Relaxed crystal structures

Li4AlCr3O8 (P2/m), relaxed in r2SCAN+U:
{"group": "P2/m", "cell": {"a": 4.974, "b": 5.764, "c": 5.053, "beta": 109.13}, "sites": [["Li", "1a", 0, 0, 0], ["Li", "1b", 0, 0.5, 0], ["Li", "2j", 0.5, 0.2469, 0], ["Al", "1g", 0.5, 0, 0.5], ["Cr", "1h", 0.5, 0.5, 0.5], ["Cr", "2k", 0, 0.2475, 0.5], ["O", "2m", 0.2536, 0, 0.7217], ["O", "2n", 0.2396, 0.5, 0.7287], ["O", "4o", 0.2651, 0.241, 0.2778]]}

Mg2AlCr3O8 (R-3m), relaxed in r2SCAN+U:
{"group": "R-3m", "cell": {"a": 5.864, "c": 14.31}, "sites": [["Al", "3a", 0, 0, 0], ["Cr", "9d", 0.5, 0, 0.5], ["Mg", "6c", 0, 0, 0.3753], ["O", "6c", 0, 0, 0.239], ["O", "18h", 0.1486, 0.8514, 0.0835]]}
